Relaxed surfaces of Y5Ir19P12 (P-62m)

Miller indices refer to the conventional cell with roughly a = 12.6 Å, c = 4.0 Å. A slab's termination, or an adsorbate's site, needn't be the most stable one. Unless it was free, the lattice is the bulk crystal's, which may come from another functional.

A (20-21) slab (76 Ir, 48 P and 20 Y atoms), relaxed in r2SCAN with the first 55 atoms held:
144
Lattice="12.6228 0 0 6.3114 13.5054 0 0 0 28.7841" pbc="T T F"
Y 6.311 1.708 11.93
P 10.376 1.508 12.075
Ir 12.71 1.336 12.199
Ir 5.392 4.642 12.25
Ir 8.665 11.34 12.29
P 7.608 4.309 12.492
Y 11.469 4.203 12.568
P 16.748 10.909 12.602
Ir 2.938 0.539 12.778
Ir 14.429 10.682 12.767
P 4.493 6.986 12.999
Ir 6.748 6.986 12.999
P 10.371 6.986 12.999
Ir 12.623 6.986 12.999
Ir 1.806 3.289 13.232
Ir 15.56 13.432 13.221
P 4.126 3.062 13.396
Y 11.469 9.768 13.431
P 7.608 9.662 13.507
Ir 8.665 2.631 13.709
Ir 5.392 9.329 13.749
Ir 12.71 12.636 13.799
P 10.376 12.464 13.924
P 13.749 5.407 14.144
Y 6.311 12.264 14.069
Ir 3.51 5.264 14.248
Ir 9.026 5.386 14.16
P 0.889 1.55 14.494
Ir 4.877 1.342 14.644
Ir 11.188 1.452 14.564
Ir 9.011 8.15 14.604
Y 14.931 8.15 14.604
P 7.201 1.245 14.715
Ir 9.026 10.914 15.048
Ir 16.133 11.036 14.96
Y 6.311 4.036 15.139
P 13.749 10.892 15.064
P 10.376 3.836 15.284
Ir 12.71 3.664 15.409
Ir 2.354 0.163 15.499
Ir 5.392 6.971 15.46
P 7.608 6.637 15.701
Y 11.469 6.532 15.778
P 16.748 13.238 15.812
Ir 2.938 2.867 15.987
Ir 14.429 13.01 15.977
P 4.493 9.314 16.209
Ir 6.748 9.314 16.209
P 10.371 9.314 16.209
Ir 12.623 9.314 16.209
Ir 9.249 2.256 16.431
Ir 14.429 5.618 16.441
P 4.126 5.391 16.606
Y 11.469 12.096 16.64
P 7.608 11.991 16.717
Y 6.385 7.392 7.832
Ir 9.241 0.649 7.966
P 7.194 10.387 8.03
Ir 4.939 10.158 8.347
Ir 8.879 3.482 8.357
Ir 8.84 6.166 8.74
P 13.83 6.251 8.678
P 16.688 12.337 8.656
Ir 3.482 6.208 8.789
Y 12.996 12.568 8.767
P 7.613 1.803 9.107
Ir 8.626 9.068 9.139
Ir 6.411 12.353 9.062
Ir 5.4 2.116 9.248
P 4.089 8.363 9.338
Y 11.461 1.711 9.366
P 4.572 4.343 9.494
P 4.101 0.287 9.645
Ir 14.41 8.296 9.625
P 10.346 4.597 9.675
Ir 12.597 4.586 9.69
Ir 9.134 11.792 9.663
Ir 6.79 4.548 9.921
Y 11.432 7.36 10.019
Ir 15.483 11.052 10.134
Ir 1.95 0.878 10.182
P 7.692 7.32 10.292
P 10.419 10.037 10.37
Ir 8.644 0.276 10.566
Ir 5.46 6.947 10.567
Ir 12.684 10.271 10.58
P 13.794 3.009 10.821
Y 6.287 9.903 10.854
Ir 9.068 3.044 11.024
Ir 3.511 2.995 11.073
P 7.175 12.707 11.2
Y 14.958 5.771 11.349
Ir 11.172 12.497 11.45
Ir 17.46 12.668 11.368
Ir 9.012 5.792 11.466
P 13.458 12.363 11.508
Ir 9.057 8.598 11.849
P 13.74 8.556 11.809
Ir 16.148 8.723 11.77
Ir 8.661 4.963 16.852
Ir 18.004 11.65 16.856
Ir 6.33 1.378 17.016
P 3.993 1.269 17.174
Y 12.582 1.201 17.327
Ir 9.104 7.714 17.324
Ir 16.117 7.597 17.407
P 13.731 7.733 17.389
Ir 11.226 3.858 17.748
Ir 4.89 3.644 17.801
Ir 8.887 10.413 17.844
Y 14.927 10.507 17.869
P 7.226 3.603 17.978
P 13.513 4.023 18.049
Ir 16.104 13.259 18.143
Ir 8.979 13.238 18.35
P 13.746 13.283 18.336
Y 6.295 6.503 18.355
Ir 12.613 6.144 18.602
Ir 5.337 9.306 18.608
P 10.324 6.281 18.741
Ir 2.495 2.499 18.77
Ir 2.812 5.318 18.936
Ir 8.31 1.889 19.012
Y 11.491 8.988 19.016
Ir 6.769 11.629 19.175
P 10.384 11.7 19.321
P 7.506 9.307 19.404
P 10.486 2.476 19.479
Ir 9.132 4.499 19.508
Ir 14.452 8.008 19.573
Ir 12.615 11.784 19.605
P 17.226 11.909 19.728
Y 5.191 1.113 19.791
Ir 11.707 0.578 19.926
P 1.301 0.941 19.937
Ir 8.505 7.274 19.933
P 4.151 7.924 20.026
P 4.13 3.885 20.143
Ir 6.49 3.864 20.121
Ir 16.061 10.121 20.446
P 13.819 10.063 20.537
Ir 4.93 5.989 20.789
Y 14.945 12.989 20.886
P 7.166 5.879 21.116
